Relaxed point defects in NbS3ClSe2W2 (Pm)

Each is one defect in a periodic cell, named by the atoms that it adds and removes. Nearby atoms may have rearranged, and its site needn't be the most stable one. Unless it was free, the lattice is the bulk crystal's, which may come from another functional.

One interstitial Nb atom (Cl12Nb13S36Se24W24, charge +2, atomic moments summing to 2.6 μB), loosely relaxed in r2SCAN+rVV10:
109
Lattice="-11.233 0 0.0034 -5.6165 9.7358 0.0017 1.8777 0 -19.2079" pbc="T T T"
S -0.032 0.056 -17.703
S -8.425 1.611 -17.658
S -2.819 1.632 -17.662
S -5.621 3.219 -17.661
S -11.238 3.255 -17.659
S -8.432 4.842 -17.66
S -2.808 4.864 -17.66
S -5.649 6.417 -17.7
S -11.207 6.479 -17.658
S -13.963 8.104 -17.7
S -8.417 8.105 -17.658
S -11.208 9.73 -17.659
Nb -4.674 8.103 -16.193
Se -3.749 0.008 -14.383
Se -6.539 1.64 -14.382
Se -0.927 1.622 -14.372
Se -3.732 3.241 -14.382
Se -9.348 3.264 -14.38
Se -12.156 4.865 -14.382
Se -6.542 4.883 -14.367
Se -9.365 6.496 -14.38
Se -12.171 8.12 -14.368
Se -9.351 0.014 -14.312
Se -3.733 6.49 -14.305
Se -6.554 8.12 -14.309
W -5.614 0.012 -12.684
W -2.801 1.626 -12.682
W -8.401 1.658 -12.672
W -11.222 3.252 -12.682
W -5.605 3.256 -12.683
W -2.783 4.848 -12.672
W -8.417 4.882 -12.679
W -11.231 6.495 -12.681
W -8.448 8.122 -12.671
W -0.004 0.029 -12.634
W -5.621 6.481 -12.629
W -14.011 8.124 -12.627
S -3.75 0.012 -11.154
S -6.535 1.639 -11.151
S -3.736 3.244 -11.155
S -9.353 3.264 -11.154
S -9.367 6.498 -11.153
S -9.344 0.03 -11.134
S -0.935 1.651 -11.138
S -12.15 4.868 -11.149
S -6.552 4.858 -11.134
S -3.726 6.48 -11.136
S -12.136 8.123 -11.134
S -6.565 8.124 -11.131
Se -8.425 1.623 -8.147
Se -2.811 1.621 -8.149
Se -8.427 4.867 -8.148
Se -2.809 4.865 -8.15
Se -14.042 8.112 -8.147
Se -8.428 8.112 -8.148
S -5.613 -0.001 -7.959
S -11.229 3.244 -7.958
S -5.613 3.244 -7.959
S -11.23 6.489 -7.957
S -5.613 6.489 -7.961
S -5.613 9.735 -7.961
W -6.552 1.621 -6.446
W -0.936 1.62 -6.449
W -9.359 3.244 -6.444
W -3.742 3.243 -6.445
W -12.169 4.866 -6.444
W -6.552 4.866 -6.447
W -9.359 6.489 -6.444
W -3.742 6.488 -6.447
W -12.169 8.111 -6.445
W -6.553 8.111 -6.448
W -14.975 9.734 -6.443
W -9.359 9.734 -6.443
S -8.421 1.621 -4.934
S -2.804 1.621 -4.935
S -8.42 4.867 -4.934
S -2.804 4.867 -4.935
S -14.037 8.112 -4.933
S -8.42 8.112 -4.934
Se -5.617 6.49 -4.751
Se -5.618 9.734 -4.751
Se -11.234 3.243 -4.748
Se -5.617 3.245 -4.749
Se -11.234 6.49 -4.747
Se -11.234 9.734 -4.747
Cl -7.501 3.224 -1.756
Cl -1.885 3.246 -1.756
Cl -13.101 6.48 -1.751
Cl -7.504 6.47 -1.755
Cl -4.666 8.104 -1.751
Cl -13.102 9.728 -1.751
Cl -7.502 9.734 -1.754
Cl -10.3 1.609 -1.745
Cl -4.688 1.621 -1.749
Cl -10.305 4.85 -1.749
Cl -4.681 4.861 -1.747
Cl -10.293 8.103 -1.742
Nb -11.226 0.007 -0.062
Nb -5.61 6.465 -0.065
Nb -8.446 8.104 -0.062
Nb -8.426 1.609 -0.038
Nb -2.832 1.651 -0.046
Nb -11.242 3.235 -0.04
Nb -5.626 3.24 -0.043
Nb -8.449 4.82 -0.046
Nb -2.809 4.866 -0.041
Nb -11.23 6.478 -0.039
Nb -13.999 8.104 -0.042
Nb -11.231 9.732 -0.04

One interstitial Nb atom (Cl12Nb13S36Se24W24, charge -2, atomic moments summing to 0.9 μB), loosely relaxed in r2SCAN+rVV10:
109
Lattice="-11.233 0 0.0034 -5.6165 9.7358 0.0017 1.8777 0 -19.2079" pbc="T T T"
S -2.826 4.879 -17.65
S -5.628 0.01 -17.643
S -8.439 1.62 -17.641
S -2.822 1.633 -17.645
S -11.239 3.253 -17.641
S -5.633 3.255 -17.648
S -8.43 4.875 -17.645
S -11.241 6.499 -17.645
S -5.632 6.489 -17.631
S -14.056 8.112 -17.647
S -8.426 8.118 -17.644
S -5.629 9.73 -17.648
Se -12.224 4.856 -14.562
Se -9.39 0.041 -14.506
Se -3.763 0.014 -14.549
Se -0.948 1.615 -14.55
Se -6.577 1.652 -14.507
Se -3.776 3.245 -14.513
Se -9.364 3.266 -14.513
Se -9.475 6.543 -14.525
Se -3.776 6.497 -14.524
Se -12.236 8.16 -14.55
Se -6.598 8.024 -14.36
Se -6.627 4.911 -14.252
W -11.362 6.511 -12.86
W -5.626 0.026 -12.829
W -0.014 0.043 -12.825
W -2.796 1.612 -12.84
W -8.43 1.654 -12.79
W -5.576 3.185 -12.758
W -11.26 3.25 -12.843
W -2.812 4.895 -12.82
W -8.665 5.003 -12.76
W -14.075 8.13 -12.821
W -8.6 8.146 -12.76
W -5.434 6.467 -12.628
S -9.38 0.034 -11.294
S -6.572 1.595 -11.265
S -0.94 1.648 -11.301
S -3.655 3.195 -11.3
S -9.42 3.272 -11.282
S -12.202 4.851 -11.306
S -9.682 6.602 -11.257
S -12.228 8.164 -11.312
S -3.793 0.063 -11.25
S -3.579 6.527 -11.192
S -6.497 8.196 -11.205
S -5.976 4.707 -10.956
Nb -7.556 6.261 -10.417
Se -8.393 1.609 -8.201
Se -2.781 1.611 -8.193
Se -8.348 4.916 -8.206
Se -2.766 4.855 -8.188
Se -8.366 8.04 -8.235
Se -13.998 8.106 -8.187
S -5.574 0.004 -7.986
S -11.19 3.227 -7.996
S -5.575 3.23 -7.968
S -11.192 6.487 -7.988
S -5.604 6.479 -7.996
S -5.582 9.723 -7.989
W -6.543 1.621 -6.467
W -0.911 1.608 -6.481
W -9.315 3.225 -6.477
W -3.702 3.238 -6.471
W -12.116 4.854 -6.478
W -6.502 4.865 -6.452
W -9.323 6.497 -6.466
W -3.71 6.481 -6.483
W -12.121 8.108 -6.474
W -6.528 8.094 -6.472
W -14.94 9.724 -6.476
W -9.308 9.709 -6.471
S -8.401 1.613 -4.954
S -2.774 1.606 -4.965
S -8.388 4.86 -4.962
S -2.759 4.867 -4.969
S -13.998 8.101 -4.97
S -8.383 8.1 -4.941
Se -5.573 0.001 -4.777
Se -11.19 3.228 -4.779
Se -5.573 3.227 -4.76
Se -11.206 6.483 -4.762
Se -5.576 6.491 -4.759
Se -5.581 9.73 -4.775
Cl -7.511 3.249 -1.757
Cl -7.515 6.488 -1.785
Cl -7.509 9.732 -1.751
Cl -7.513 0.004 -1.746
Cl -10.312 1.623 -1.749
Cl -4.695 1.622 -1.729
Cl -1.89 3.246 -1.738
Cl -10.309 4.873 -1.745
Cl -4.702 4.872 -1.743
Cl -13.13 6.493 -1.741
Cl -10.306 8.11 -1.744
Cl -4.699 8.113 -1.749
Nb -5.634 0.003 -0.012
Nb -0.016 0 -0.03
Nb -8.451 1.63 -0.022
Nb -2.824 1.625 -0.013
Nb -11.239 3.245 -0.016
Nb -5.641 3.254 -0.023
Nb -8.433 4.884 -0.03
Nb -2.826 4.877 -0.017
Nb -11.246 6.496 -0.022
Nb -5.659 6.496 -0.026
Nb -14.059 8.118 -0.016
Nb -8.428 8.094 -0.026

One interstitial W atom (Cl12Nb12S36Se24W25, charge +2), loosely relaxed in r2SCAN+rVV10:
109
Lattice="-11.233 0 0.0034 -5.6165 9.7358 0.0017 1.8777 0 -19.2079" pbc="T T T"
Nb -6.567 4.809 -19.184
Nb -12.09 8.116 -19.183
Nb -3.668 6.385 -19.089
Nb -6.473 8.113 -18.834
Nb -3.762 9.618 -18.826
S -2.837 1.63 -17.652
S -8.371 1.649 -17.555
S -5.593 3.172 -17.646
S -11.207 3.28 -17.642
S -2.723 4.742 -17.588
S -8.425 4.825 -17.623
S -11.152 6.446 -17.648
S -11.175 9.735 -17.615
S -8.477 8.096 -17.547
S -5.523 6.168 -17.416
S -13.754 7.848 -17.397
S -0.222 0.321 -17.295
W -4.686 8.196 -16.727
Se -3.763 0.032 -14.493
Se -6.552 1.651 -14.496
Se -0.963 1.671 -14.478
Se -9.375 3.284 -14.497
Se -3.755 3.258 -14.492
Se -12.171 4.888 -14.492
Se -6.573 4.878 -14.489
Se -9.379 6.508 -14.489
Se -3.771 6.543 -14.514
Se -12.16 8.137 -14.484
Se -6.534 8.134 -14.523
Se -15.007 9.723 -14.527
W -5.629 0.029 -12.795
W -0.017 0.036 -12.808
W -2.823 1.644 -12.787
W -8.435 1.657 -12.82
W -11.238 3.274 -12.789
W -5.624 3.273 -12.796
W -8.433 4.896 -12.793
W -2.813 4.888 -12.811
W -11.246 6.513 -12.792
W -5.632 6.51 -12.806
W -14.042 8.14 -12.802
W -8.444 8.142 -12.809
S -9.372 0.032 -11.297
S -3.758 0.014 -11.27
S -0.941 1.646 -11.266
S -6.574 1.654 -11.275
S -9.36 3.264 -11.273
S -3.75 3.28 -11.272
S -12.185 4.891 -11.267
S -6.557 4.896 -11.267
S -9.372 6.526 -11.272
S -3.754 6.516 -11.293
S -12.179 8.139 -11.265
S -6.563 8.142 -11.291
Se -8.431 1.623 -8.186
Se -2.813 1.624 -8.188
Se -8.429 4.87 -8.186
Se -2.815 4.87 -8.187
Se -14.049 8.115 -8.183
Se -8.429 8.114 -8.187
S -5.619 0.001 -7.995
S -0.001 0.001 -7.995
S -11.233 3.246 -7.992
S -5.618 3.248 -7.993
S -11.234 6.492 -7.993
S -5.618 6.493 -7.993
W -9.365 0.001 -6.476
W -3.747 0 -6.482
W -6.556 1.623 -6.481
W -0.939 1.622 -6.481
W -9.362 3.246 -6.478
W -3.746 3.245 -6.48
W -12.172 4.869 -6.48
W -6.555 4.87 -6.478
W -9.363 6.492 -6.479
W -3.748 6.491 -6.479
W -12.174 8.113 -6.478
W -6.557 8.114 -6.479
S -8.424 1.624 -4.967
S -2.808 1.622 -4.969
S -8.424 4.871 -4.966
S -2.808 4.869 -4.969
S -14.043 8.114 -4.964
S -8.425 8.115 -4.966
Se -5.621 0.001 -4.781
Se -0.008 -0.001 -4.774
Se -11.237 3.247 -4.778
Se -5.62 3.247 -4.78
Se -11.237 6.491 -4.778
Se -5.623 6.495 -4.773
Cl -10.274 1.608 -1.725
Cl -4.652 1.594 -1.727
Cl -7.498 3.226 -1.719
Cl -1.85 3.215 -1.73
Cl -10.263 4.844 -1.71
Cl -4.672 4.876 -1.713
Cl -13.078 6.497 -1.717
Cl -10.258 8.096 -1.715
Cl -13.101 9.701 -1.721
Cl -7.485 6.528 -1.525
Cl -4.709 8.134 -1.515
Cl -7.43 9.651 -1.436
Nb -8.422 1.576 -0.008
Nb -2.819 1.66 -0.003
Nb -11.215 3.207 -0.004
Nb -5.602 3.224 -0.03
Nb -14.013 4.849 -0.024
Nb -11.182 6.476 -0.011
Nb -11.211 9.706 -0.013

One interstitial W atom (Cl12Nb12S36Se24W25, charge -2, atomic moments summing to 1.6 μB), loosely relaxed in r2SCAN+rVV10:
109
Lattice="-11.233 0 0.0034 -5.6165 9.7358 0.0017 1.8777 0 -19.2079" pbc="T T T"
S -5.616 0.003 -17.628
S -8.427 1.617 -17.627
S -2.808 1.628 -17.631
S -11.23 3.247 -17.625
S -5.617 3.247 -17.632
S -8.424 4.865 -17.633
S -2.808 4.872 -17.634
S -11.227 6.493 -17.629
S -5.62 6.487 -17.619
S -14.043 8.112 -17.63
S -8.42 8.111 -17.631
S -5.616 9.73 -17.633
Se -9.347 0.012 -14.551
Se -3.728 3.242 -14.559
Se -6.566 4.843 -14.57
Se -3.723 6.495 -14.567
Se -6.568 8.147 -14.576
Se -3.754 0.019 -14.542
Se -6.559 1.61 -14.546
Se -0.941 1.651 -14.549
Se -9.361 3.245 -14.535
Se -12.148 4.879 -14.535
Se -9.363 6.495 -14.535
Se -12.154 8.111 -14.531
W -5.629 6.5 -12.952
W 0.009 0.027 -12.873
W -5.599 3.233 -12.868
W -2.802 4.865 -12.856
W -14.039 8.125 -12.851
W -5.618 0.007 -12.838
W -8.418 1.633 -12.838
W -2.805 1.632 -12.839
W -11.227 3.257 -12.837
W -8.422 4.865 -12.838
W -11.227 6.498 -12.824
W -8.428 8.142 -12.844
S -9.362 0.004 -11.325
S -3.749 0.014 -11.312
S -6.543 1.633 -11.316
S -0.927 1.632 -11.319
S -9.359 3.25 -11.307
S -3.745 3.26 -11.323
S -12.171 4.873 -11.308
S -6.522 4.855 -11.327
S -9.34 6.503 -11.316
S -3.769 6.488 -11.311
S -12.171 8.12 -11.306
S -6.559 8.184 -11.314
W -5.673 6.523 -10.059
Se -8.42 1.612 -8.101
Se -2.808 1.627 -8.106
Se -8.378 4.865 -8.1
Se -2.827 4.885 -8.104
Se -14.06 8.086 -8.096
Se -8.376 8.099 -8.108
S -11.223 3.237 -7.92
S -5.619 3.266 -7.897
S -11.212 6.484 -7.902
S -11.221 9.729 -7.918
S -5.616 9.7 -7.899
S -5.61 6.473 -7.81
W -6.532 1.618 -6.395
W -0.918 1.61 -6.401
W -9.357 3.248 -6.396
W -3.748 3.259 -6.386
W -12.17 4.848 -6.397
W -9.325 6.486 -6.387
W -12.169 8.115 -6.397
W -14.977 9.716 -6.383
W -9.352 9.714 -6.4
W -6.569 4.818 -6.318
W -3.686 6.479 -6.332
W -6.571 8.143 -6.324
S -8.412 1.621 -4.893
S -2.798 1.612 -4.898
S -14.01 8.13 -4.851
S -2.774 4.837 -4.849
S -8.448 4.857 -4.848
S -8.444 8.112 -4.846
Se 0.015 0.021 -4.663
Se -11.228 3.237 -4.699
Se -5.598 3.207 -4.656
Se -11.228 6.483 -4.707
Se -5.603 6.483 -4.655
Se -11.223 9.725 -4.698
Cl -7.506 6.484 -1.758
Cl -7.501 -0.001 -1.72
Cl -10.303 1.617 -1.729
Cl -4.684 1.62 -1.714
Cl -7.502 3.244 -1.732
Cl -1.882 3.24 -1.727
Cl -10.301 4.862 -1.725
Cl -4.689 4.867 -1.719
Cl -13.116 6.488 -1.72
Cl -10.297 8.106 -1.721
Cl -4.69 8.11 -1.723
Cl -7.501 9.729 -1.734
Nb -5.619 0.001 0.001
Nb -0.008 -0.001 -0.013
Nb -8.439 1.626 -0.004
Nb -2.811 1.621 -0.001
Nb -11.235 3.236 -0.004
Nb -5.627 3.247 -0.006
Nb -8.426 4.876 -0.01
Nb -2.809 4.869 -0.002
Nb -11.234 6.488 -0.007
Nb -5.645 6.494 -0.006
Nb -14.047 8.112 0.003
Nb -8.42 8.096 -0.009

One interstitial W atom (Cl12Nb12S36Se24W25, charge -4), loosely relaxed in r2SCAN+rVV10:
109
Lattice="-11.233 0 0.0034 -5.6165 9.7358 0.0017 1.8777 0 -19.2079" pbc="T T T"
Nb -3.739 0.003 -19.192
Nb -0.927 1.62 -19.198
Nb -3.757 3.256 -19.204
Nb -12.159 4.871 -19.191
Nb -12.173 8.118 -19.192
S -5.615 0.014 -17.621
S -8.432 1.611 -17.615
S -2.805 1.639 -17.626
S -11.224 3.25 -17.617
S -5.62 3.253 -17.628
S -8.42 4.864 -17.63
S -2.811 4.884 -17.63
S -11.219 6.503 -17.624
S -5.626 6.481 -17.595
S -14.048 8.111 -17.627
S -8.41 8.114 -17.626
S -5.619 9.725 -17.63
Se -9.341 0.016 -14.555
Se -3.724 3.237 -14.555
Se -6.561 4.842 -14.575
Se -3.717 6.492 -14.57
Se -6.557 8.137 -14.573
Se -3.743 0.02 -14.54
Se -6.549 1.615 -14.54
Se -0.938 1.639 -14.543
Se -9.359 3.236 -14.54
Se -12.142 4.874 -14.537
Se -9.361 6.494 -14.547
Se -12.143 8.113 -14.538
W 0.027 0.008 -12.87
W -5.596 3.245 -12.861
W -8.42 4.871 -12.851
W -2.793 4.866 -12.857
W -5.618 6.488 -12.947
W -14.034 8.131 -12.862
W -8.418 8.122 -12.85
W -5.61 0.007 -12.84
W -8.412 1.633 -12.838
W -2.798 1.629 -12.832
W -11.221 3.25 -12.84
W -11.22 6.497 -12.828
S -9.353 -0.001 -11.32
S -3.737 0 -11.316
S -6.535 1.635 -11.315
S -0.916 1.619 -11.319
S -9.353 3.255 -11.312
S -3.739 3.264 -11.318
S -12.162 4.87 -11.311
S -6.541 4.872 -11.303
S -9.331 6.498 -11.316
S -3.723 6.501 -11.288
S -12.165 8.121 -11.312
S -6.536 8.126 -11.298
W -5.612 6.494 -10.062
Se -8.427 1.615 -8.102
Se -2.818 1.631 -8.104
Se -8.38 4.868 -8.113
Se -2.842 4.893 -8.12
Se -14.075 8.088 -8.103
Se -8.376 8.098 -8.125
S -11.231 3.238 -7.924
S -5.629 3.27 -7.901
S -11.218 6.487 -7.9
S -11.229 9.731 -7.922
S -5.625 9.703 -7.902
S -5.629 6.48 -7.813
W -6.537 1.62 -6.395
W -0.921 1.612 -6.401
W -9.365 3.258 -6.396
W -3.761 3.281 -6.387
W -12.186 4.845 -6.4
W -9.315 6.491 -6.391
W -12.184 8.124 -6.398
W -14.989 9.713 -6.382
W -9.361 9.702 -6.401
W -6.587 4.814 -6.319
W -3.687 6.479 -6.335
W -6.59 8.153 -6.325
S -8.421 1.624 -4.898
S -2.811 1.617 -4.907
S -2.78 4.845 -4.842
S -8.459 4.86 -4.842
S -14.02 8.13 -4.847
S -8.454 8.114 -4.837
Se 0.006 0.023 -4.66
Se -11.237 3.241 -4.7
Se -5.608 3.21 -4.653
Se -11.234 6.485 -4.716
Se -5.612 6.487 -4.661
Se -11.232 9.727 -4.698
Cl -10.307 1.614 -1.751
Cl -7.515 6.475 -1.807
Cl -7.508 0.005 -1.716
Cl -4.684 1.622 -1.705
Cl -7.507 3.247 -1.744
Cl -1.878 3.237 -1.729
Cl -10.299 4.861 -1.74
Cl -4.699 4.873 -1.717
Cl -13.115 6.49 -1.712
Cl -10.291 8.101 -1.725
Cl -4.697 8.11 -1.731
Cl -7.503 9.723 -1.748
Nb -0.011 0.001 -0.014
Nb -8.456 1.635 0.001
Nb -11.224 3.226 0
Nb -8.42 4.889 -0.015
Nb -11.223 6.486 0.002
Nb -5.681 6.5 -0.001
Nb -8.402 8.069 -0.007

One interstitial W atom (Cl12Nb12S36Se24W25, charge +1, atomic moments summing to 0.9 μB), relaxed in r2SCAN+rVV10:
109
Lattice="-11.233 0 0.0034 -5.6165 9.7358 0.0017 1.8777 0 -19.2079" pbc="T T T"
Nb -6.523 4.796 -19.2
Nb -12.046 8.108 -19.197
Nb -3.647 6.396 -19.121
Nb -3.723 9.607 -18.875
Nb -6.422 8.084 -18.823
S -2.805 1.623 -17.652
S -11.118 6.434 -17.656
S -8.346 1.633 -17.569
S -5.568 3.164 -17.647
S -11.18 3.274 -17.649
S -8.392 4.813 -17.632
S -2.713 4.756 -17.604
S -8.443 8.085 -17.553
S -11.144 9.727 -17.621
S -13.736 7.864 -17.483
S -5.563 6.195 -17.406
S -0.153 0.301 -17.305
W -4.616 8.181 -16.707
Se -3.783 0.031 -14.466
Se -6.577 1.655 -14.484
Se -0.988 1.671 -14.462
Se -9.4 3.288 -14.484
Se -3.781 3.265 -14.483
Se -12.195 4.898 -14.482
Se -6.601 4.891 -14.473
Se -9.402 6.52 -14.467
Se -3.805 6.562 -14.498
Se -12.188 8.147 -14.469
Se -6.592 8.148 -14.482
Se -15.049 9.722 -14.499
W -5.656 0.037 -12.776
W -0.055 0.035 -12.779
W -8.461 1.66 -12.806
W -2.849 1.657 -12.769
W -11.266 3.28 -12.777
W -5.65 3.281 -12.784
W -8.462 4.9 -12.774
W -2.84 4.897 -12.803
W -11.274 6.52 -12.775
W -5.667 6.525 -12.784
W -14.068 8.148 -12.781
W -8.474 8.143 -12.765
S -9.399 0.038 -11.278
S -6.6 1.664 -11.262
S -9.389 3.266 -11.26
S -3.778 3.293 -11.26
S -12.215 4.897 -11.256
S -6.584 4.9 -11.252
S -3.781 6.521 -11.28
S -6.592 8.145 -11.251
S -3.789 0.034 -11.245
S -0.97 1.661 -11.247
S -9.406 6.518 -11.245
S -12.203 8.147 -11.247
Se -8.434 1.623 -8.189
Se -2.815 1.625 -8.192
Se -8.431 4.87 -8.189
Se -2.817 4.871 -8.191
Se -14.051 8.115 -8.187
Se -8.431 8.115 -8.191
S -5.62 0.001 -8
S -0.003 0.002 -7.999
S -11.235 3.247 -7.997
S -5.619 3.248 -7.998
S -11.236 6.493 -7.998
S -5.619 6.493 -7.997
W -9.367 0.001 -6.481
W -3.749 0.001 -6.487
W -6.558 1.623 -6.486
W -0.94 1.623 -6.486
W -9.364 3.247 -6.483
W -3.748 3.246 -6.485
W -12.174 4.869 -6.484
W -6.557 4.87 -6.483
W -9.364 6.493 -6.484
W -3.75 6.492 -6.483
W -12.175 8.114 -6.483
W -6.558 8.115 -6.484
S -8.425 1.624 -4.973
S -2.809 1.622 -4.974
S -8.425 4.872 -4.971
S -2.809 4.869 -4.974
S -14.044 8.115 -4.969
S -8.426 8.116 -4.971
Se -5.621 0.002 -4.785
Se -0.01 0 -4.779
Se -11.238 3.248 -4.783
Se -5.621 3.246 -4.785
Se -11.238 6.491 -4.784
Se -5.625 6.495 -4.778
Cl -10.246 1.604 -1.746
Cl -4.62 1.588 -1.732
Cl -7.465 3.212 -1.735
Cl -1.829 3.205 -1.739
Cl -10.234 4.834 -1.727
Cl -4.651 4.86 -1.734
Cl -13.047 6.48 -1.73
Cl -10.255 8.091 -1.744
Cl -13.066 9.701 -1.739
Cl -4.658 8.122 -1.563
Cl -7.466 6.527 -1.544
Cl -7.405 9.636 -1.456
Nb -8.392 1.569 -0.017
Nb -2.787 1.648 -0.006
Nb -11.187 3.202 -0.016
Nb -5.581 3.214 -0.032
Nb -13.991 4.841 -0.033
Nb -11.146 6.465 -0.019
Nb -11.178 9.699 -0.019

One interstitial W atom (Cl12Nb12S36Se24W25, charge -1, atomic moments summing to 0.8 μB), loosely relaxed in r2SCAN+rVV10:
109
Lattice="-11.233 0 0.0034 -5.6165 9.7358 0.0017 1.8777 0 -19.2079" pbc="T T T"
S -8.424 1.62 -17.633
S -2.809 1.622 -17.635
S -11.232 3.245 -17.631
S -5.615 3.243 -17.635
S -8.426 4.867 -17.635
S -2.808 4.865 -17.637
S -11.233 6.49 -17.633
S -5.617 6.49 -17.63
S -14.041 8.113 -17.632
S -8.426 8.112 -17.635
S -11.233 9.733 -17.631
S -5.614 9.735 -17.635
Se -3.733 3.236 -14.559
Se -6.569 4.838 -14.575
Se -3.705 6.492 -14.575
Se -6.573 8.154 -14.581
Se -9.351 0.004 -14.544
Se -3.757 0.022 -14.544
Se -6.562 1.606 -14.544
Se -0.944 1.651 -14.548
Se -9.363 3.234 -14.536
Se -12.143 4.872 -14.537
Se -9.366 6.49 -14.542
Se -12.147 8.111 -14.533
W -5.618 6.501 -12.973
W -0.005 0.028 -12.864
W -5.605 3.233 -12.866
W -2.797 4.858 -12.863
W -8.437 8.135 -12.855
W -5.616 0.008 -12.837
W -8.421 1.625 -12.835
W -2.807 1.632 -12.838
W -11.227 3.252 -12.836
W -8.426 4.863 -12.846
W -11.224 6.494 -12.828
W -14.028 8.116 -12.847
S -3.747 0.008 -11.314
S -6.545 1.632 -11.314
S -0.932 1.633 -11.314
S -9.357 3.247 -11.308
S -3.749 3.26 -11.324
S -12.168 4.87 -11.312
S -6.525 4.877 -11.334
S -9.34 6.499 -11.32
S -3.767 6.481 -11.34
S -12.162 8.118 -11.306
S -6.56 8.151 -11.335
S -14.984 9.729 -11.326
W -5.644 6.529 -10.06
Se -8.422 1.613 -8.097
Se -2.808 1.629 -8.103
Se -8.384 4.868 -8.096
Se -2.825 4.886 -8.095
Se -14.059 8.089 -8.089
Se -8.382 8.103 -8.099
S -11.224 3.24 -7.914
S -5.618 3.265 -7.893
S -11.214 6.488 -7.899
S -11.222 9.732 -7.913
S -5.617 9.706 -7.893
S -5.606 6.483 -7.796
W -6.535 1.619 -6.392
W -0.921 1.615 -6.396
W -9.357 3.249 -6.393
W -3.746 3.258 -6.382
W -12.169 4.853 -6.392
W -9.33 6.489 -6.383
W -12.168 8.117 -6.392
W -14.977 9.72 -6.378
W -9.352 9.719 -6.394
W -6.569 4.823 -6.32
W -3.687 6.484 -6.324
W -6.571 8.147 -6.319
S -8.413 1.625 -4.888
S -2.798 1.615 -4.892
S -2.775 4.839 -4.846
S -8.448 4.859 -4.848
S -14.009 8.134 -4.846
S -8.445 8.115 -4.843
Se 0.015 0.026 -4.661
Se -11.228 3.24 -4.696
Se -5.6 3.211 -4.657
Se -11.229 6.486 -4.702
Se -5.606 6.486 -4.651
Se -11.224 9.729 -4.696
Cl -10.299 1.62 -1.719
Cl -4.684 1.618 -1.72
Cl -7.5 3.243 -1.727
Cl -1.884 3.241 -1.724
Cl -10.301 4.864 -1.715
Cl -4.685 4.864 -1.721
Cl -13.117 6.487 -1.723
Cl -7.501 6.488 -1.727
Cl -10.301 8.11 -1.717
Cl -4.686 8.11 -1.72
Cl -13.116 9.734 -1.722
Cl -7.5 9.732 -1.726
Nb -5.623 0.001 -0.009
Nb -0.005 -0.001 -0.014
Nb -8.43 1.621 -0.009
Nb -2.815 1.621 -0.008
Nb -11.238 3.242 -0.006
Nb -5.623 3.243 -0.013
Nb -8.428 4.868 -0.007
Nb -2.814 4.867 -0.01
Nb -11.241 6.49 -0.01
Nb -5.626 6.49 -0.009
Nb -14.048 8.112 -0.007
Nb -8.429 8.111 -0.008

One interstitial Se atom (Cl12Nb12S36Se25W24, charge +2), relaxed in r2SCAN+rVV10:
109
Lattice="-11.233 0 0.0034 -5.6165 9.7358 0.0017 1.8777 0 -19.2079" pbc="T T T"
Nb -6.635 1.618 -19.187
Nb -1.02 1.618 -19.19
Nb -9.448 3.239 -19.185
Nb -3.832 3.238 -19.186
Nb -6.636 4.863 -19.191
Nb -1.02 4.862 -19.192
Nb -9.449 6.484 -19.189
Nb -3.831 6.485 -19.189
Nb -12.251 8.108 -19.189
Nb -6.636 8.108 -19.19
Nb -9.449 9.73 -19.187
Nb -3.831 9.731 -19.187
S -0.086 0 -17.618
S -8.51 1.621 -17.612
S -2.896 1.619 -17.615
S -11.322 3.244 -17.615
S -5.705 3.245 -17.615
S -8.51 4.867 -17.615
S -2.895 4.867 -17.617
S -11.323 6.488 -17.618
S -5.705 6.488 -17.618
S -14.126 8.11 -17.615
S -8.512 8.109 -17.619
S -11.319 9.735 -17.614
Se -9.567 0.143 -14.666
Se -3.978 0.16 -14.668
Se -6.768 1.757 -14.652
Se -1.164 1.766 -14.666
Se -9.602 3.349 -14.687
Se -3.959 3.371 -14.659
Se -12.406 4.987 -14.675
Se -6.77 4.981 -14.67
Se -9.614 6.639 -14.724
Se -3.939 6.629 -14.699
Se -12.401 8.271 -14.678
Se -6.774 8.281 -14.711
W -5.839 0.135 -12.961
W -0.206 0.162 -12.989
W -8.641 1.771 -12.96
W -3.024 1.76 -12.955
W -5.803 3.349 -12.957
W -11.455 3.384 -12.97
W -8.714 5.015 -13.038
W -3.042 5.012 -12.974
W -11.485 6.635 -13.01
W -5.814 6.669 -13.049
W -14.26 8.248 -12.973
W -8.662 8.247 -13.017
S -6.832 5.054 -11.586
S -9.586 3.402 -11.451
S -12.397 5.018 -11.457
S -9.636 6.636 -11.519
S -3.988 6.637 -11.46
S -6.802 8.259 -11.521
S -9.575 0.139 -11.447
S -3.96 0.119 -11.448
S -6.768 1.75 -11.432
S -1.144 1.764 -11.445
S -3.947 3.382 -11.428
S -12.394 8.239 -11.449
Se -7.177 6.359 -9.812
Se -8.129 1.483 -7.984
Se -2.506 1.505 -8
Se -2.5 4.749 -7.978
Se -13.735 7.972 -7.973
Se -8.099 4.698 -7.929
Se -8.092 7.989 -7.937
S -10.918 3.107 -7.785
S -5.309 3.134 -7.781
S -10.911 6.356 -7.796
S -10.927 9.616 -7.802
S -5.304 9.588 -7.779
S -5.237 6.351 -7.676
W -6.248 1.495 -6.284
W -0.635 1.487 -6.284
W -3.432 3.116 -6.278
W -11.854 4.735 -6.279
W -9.049 6.345 -6.266
W -11.85 7.986 -6.285
W -14.665 9.601 -6.267
W -9.062 9.628 -6.278
W -9.064 3.081 -6.243
W -6.233 4.733 -6.225
W -3.39 6.358 -6.218
W -6.22 7.981 -6.23
S -8.107 1.478 -4.751
S -2.501 1.494 -4.77
S -8.126 7.993 -4.763
S -8.126 4.727 -4.738
S -2.473 4.715 -4.746
S -13.7 8.006 -4.743
Se -10.945 3.11 -4.571
Se -5.301 3.099 -4.568
Se -10.928 6.366 -4.584
Se -10.927 9.616 -4.587
Se -5.306 9.626 -4.566
Se -5.291 6.364 -4.528
Cl -10.381 1.61 -1.669
Cl -4.766 1.608 -1.671
Cl -7.579 3.234 -1.692
Cl -1.963 3.233 -1.692
Cl -10.383 4.853 -1.673
Cl -4.766 4.851 -1.671
Cl -13.197 6.48 -1.694
Cl -7.579 6.482 -1.694
Cl -10.383 8.1 -1.674
Cl -4.766 8.102 -1.672
Cl -13.195 9.727 -1.69
Cl -7.578 9.726 -1.692
